Relaxed crystal structures

Ho4Ga2AlSi2 (P63/mmc), relaxed in r2SCAN:
{"group": "P6_3/mmc", "cell": {"a": 4.259, "c": 26.788}, "sites": [["Ho", "4f", "1/3", "2/3", 0.0662], ["Ho", "4f", "1/3", "2/3", 0.6742], ["Ga", "2b", 0, 0, 0.25], ["Ga", "2c", "1/3", "2/3", 0.25], ["Al", "2a", 0, 0, 0], ["Si", "4e", 0, 0, 0.1175]]}

Ho4Ga2AlSi2 (C2/m), relaxed in r2SCAN:
{"group": "C2/m", "cell": {"a": 10.571, "b": 4.138, "c": 9.321, "beta": 109.72}, "sites": [["Ho", "4i", 0.8943, 0, 0.1192], ["Ho", "4i", 0.2511, 0, 0.3466], ["Ga", "4i", 0.6104, 0, 0.114], ["Si", "4i", 0.5391, 0, 0.3407], ["Al", "2c", 0, 0, 0.5]]}

Ho4Ga2AlSi2 (Cmcm), relaxed in r2SCAN:
{"group": "Cmcm", "cell": {"a": 4.216, "b": 46.843, "c": 3.953}, "sites": [["Ho", "4c", 0, 0.0326, 0.25], ["Ho", "4c", 0, 0.4179, 0.25], ["Ho", "4c", 0, 0.6526, 0.25], ["Ho", "4c", 0, 0.2739, 0.25], ["Ga", "4c", 0, 0.4827, 0.25], ["Ga", "4c", 0, 0.8723, 0.25], ["Al", "4c", 0, 0.8205, 0.25], ["Si", "4c", 0, 0.0971, 0.25], ["Si", "4c", 0, 0.2106, 0.25]]}

Ho4Ga2AlSi2 (C2/m), relaxed in r2SCAN:
{"group": "C2/m", "cell": {"a": 13.299, "b": 4.217, "c": 7.198, "beta": 107.8}, "sites": [["Ho", "4i", 0.6847, 0, 0.2938], ["Ho", "4i", 0.4177, 0, 0.2658], ["Ga", "4i", 0.1994, 0, 0.0154], ["Si", "4i", 0.079, 0, 0.4417], ["Al", "2a", 0, 0, 0]]}

Ho4Ga2AlSi2 (C2/m), relaxed in r2SCAN:
{"group": "C2/m", "cell": {"a": 13.574, "b": 4.161, "c": 7.21, "beta": 108.82}, "sites": [["Ho", "4i", 0.6849, 0, 0.2819], ["Ho", "4i", 0.4149, 0, 0.2651], ["Si", "4i", 0.2008, 0, 0.0074], ["Ga", "4i", 0.081, 0, 0.4347], ["Al", "2a", 0, 0, 0]]}

Ho4Ga2AlSi2 (Cmcm), relaxed in r2SCAN:
{"group": "Cmcm", "cell": {"a": 3.832, "b": 47.227, "c": 4.236}, "sites": [["Ho", "4c", 0, 0.9606, 0.25], ["Ho", "4c", 0, 0.1157, 0.25], ["Ho", "4c", 0, 0.3368, 0.25], ["Ho", "4c", 0, 0.7744, 0.25], ["Ga", "4c", 0, 0.5134, 0.25], ["Ga", "4c", 0, 0.4035, 0.25], ["Al", "4c", 0, 0.5661, 0.25], ["Si", "4c", 0, 0.1779, 0.25], ["Si", "4c", 0, 0.7116, 0.25]]}

Ho4Ga2AlSi2 (Cm), relaxed in r2SCAN:
{"group": "Cm", "cell": {"a": 10.558, "b": 4.159, "c": 9.286, "beta": 109.92}, "sites": [["Ho", "2a", 0.891, 0, 0.114], ["Ho", "2a", 0.1075, 0, 0.8856], ["Ho", "2a", 0.2487, 0, 0.3421], ["Ho", "2a", 0.752, 0, 0.656], ["Si", "2a", 0.6081, 0, 0.112], ["Ga", "2a", 0.3916, 0, 0.8865], ["Ga", "2a", 0.5371, 0, 0.3408], ["Si", "2a", 0.4622, 0, 0.6579], ["Al", "2a", 0.0013, 0, 0.5012]]}

Ho4Ga2AlSi2 (Amm2), relaxed in r2SCAN:
{"group": "Amm2", "cell": {"a": 17.386, "b": 4.181, "c": 10.532}, "sites": [["Al", "4c", 0.1955, 0, 0], ["Ga", "4c", 0.1162, 0, 0.5803], ["Ho", "4c", 0.1133, 0, 0.2902], ["Si", "2a", 0, 0, 0.7182], ["Ho", "2a", 0, 0, 0.001], ["Ga", "4c", 0.2731, 0, 0.4156], ["Ho", "4c", 0.275, 0, 0.707], ["Si", "4c", 0.3889, 0, 0.276], ["Ho", "4c", 0.3896, 0, 0.9927], ["Si", "2b", 0.5, 0, 0.4227], ["Ho", "2b", 0.5, 0, 0.7074]]}

Ho4Ga2AlSi2 (Amm2), relaxed in r2SCAN:
{"group": "Amm2", "cell": {"a": 69.689, "b": 4.177, "c": 10.537}, "sites": [["Al", "4c", 0.0204, 0, -0.0004], ["Al", "4c", 0.0614, 0, -0.0008], ["Al", "4c", 0.1026, 0, -0.0009], ["Al", "4c", 0.1438, 0, 0], ["Ga", "2a", 0, 0, 0.3989], ["Ho", "2a", 0, 0, 0.697], ["Ga", "4c", 0.0407, 0, 0.6006], ["Ho", "4c", 0.0409, 0, 0.3029], ["Ga", "4c", 0.0818, 0, 0.3981], ["Ho", "4c", 0.0817, 0, 0.6946], ["Ga", "4c", 0.1226, 0, 0.5999], ["Ho", "4c", 0.1224, 0, 0.3021], ["Ga", "4c", 0.1626, 0, 0.4142], ["Ho", "4c", 0.1628, 0, 0.7055], ["Si", "4c", 0.1917, 0, 0.2714], ["Ho", "4c", 0.1917, 0, 0.9901], ["Si", "4c", 0.2194, 0, 0.4169], ["Ho", "4c", 0.2189, 0, 0.702], ["Ga", "4c", 0.2475, 0, 0.2639], ["Ho", "4c", 0.2476, 0, 0.9807], ["Si", "4c", 0.2757, 0, 0.4179], ["Ho", "4c", 0.2761, 0, 0.7017], ["Si", "4c", 0.3036, 0, 0.2721], ["Ho", "4c", 0.3031, 0, 0.9883], ["Ga", "4c", 0.3317, 0, 0.4269], ["Ho", "4c", 0.3317, 0, 0.7091], ["Si", "4c", 0.3598, 0, 0.2725], ["Ho", "4c", 0.3603, 0, 0.9884], ["Si", "4c", 0.3877, 0, 0.4174], ["Ho", "4c", 0.3873, 0, 0.7015], ["Ga", "4c", 0.4159, 0, 0.2629], ["Ho", "4c", 0.4158, 0, 0.9806], ["Si", "4c", 0.444, 0, 0.4176], ["Ho", "4c", 0.4444, 0, 0.7015], ["Si", "4c", 0.4719, 0, 0.2723], ["Ho", "4c", 0.4714, 0, 0.9882], ["Ga", "2b", 0.5, 0, 0.4266], ["Ho", "2b", 0.5, 0, 0.709]]}

Ho4Ga2AlSi2 (C2/m), relaxed in r2SCAN:
{"group": "C2/m", "cell": {"a": 10.531, "b": 4.179, "c": 18.495, "beta": 109.9}, "sites": [["Si", "4i", 0.4568, 0, 0.0554], ["Ho", "4i", 0.1734, 0, 0.056], ["Si", "4i", 0.6706, 0, 0.166], ["Ho", "4i", 0.9541, 0, 0.1664], ["Ga", "4i", 0.6012, 0, 0.2827], ["Ho", "4i", 0.3083, 0, 0.2801], ["Al", "4i", 0.0632, 0, 0.3613], ["Ga", "4i", 0.5286, 0, 0.4387], ["Ho", "4i", 0.8187, 0, 0.4424]]}

Ho4Ga2AlSi2 (C2/m), relaxed in r2SCAN:
{"group": "C2/m", "cell": {"a": 10.542, "b": 4.269, "c": 34, "beta": 92.37}, "sites": [["Ho", "4i", 0.0928, 0, 0.1879], ["Ho", "4i", 0.1171, 0, 0.2997], ["Ho", "4i", 0.1337, 0, 0.4163], ["Ho", "4i", 0.1427, 0, 0.5283], ["Ho", "4i", 0.1527, 0, 0.6416], ["Ho", "4i", 0.1762, 0, 0.7552], ["Ho", "4i", 0.1948, 0, 0.8713], ["Ho", "4i", 0.3613, 0, 0.9696], ["Ga", "4i", 0.0736, 0, 0.9681], ["Ga", "4i", 0.374, 0, 0.187], ["Ga", "4i", 0.4357, 0, 0.6418], ["Ga", "4i", 0.4855, 0, 0.8747], ["Al", "4i", 0.1042, 0, 0.0952], ["Al", "4i", 0.339, 0, 0.0628], ["Si", "4i", 0.4016, 0, 0.3011], ["Si", "4i", 0.418, 0, 0.4155], ["Si", "4i", 0.4257, 0, 0.5281], ["Si", "4i", 0.4602, 0, 0.7555]]}

HoGaAl (Cmcm), no spin, relaxed in r2SCAN:
{"group": "Cmcm", "cell": {"a": 4.01, "b": 10.5, "c": 5.748}, "sites": [["Ho", "4c", 0, 0.3048, 0.25], ["Ga", "4c", 0, 0.6014, 0.25], ["Al", "4a", 0, 0, 0]]}

HoGaAl (C2/m), no spin, relaxed in r2SCAN:
{"group": "C2/m", "cell": {"a": 10.543, "b": 4.247, "c": 6.981, "beta": 129.53}, "sites": [["Ho", "4i", 0.4404, 0, 0.1867], ["Ga", "4i", 0.1617, 0, 0.2052], ["Al", "4i", 0.8364, 0, 0.4003]]}
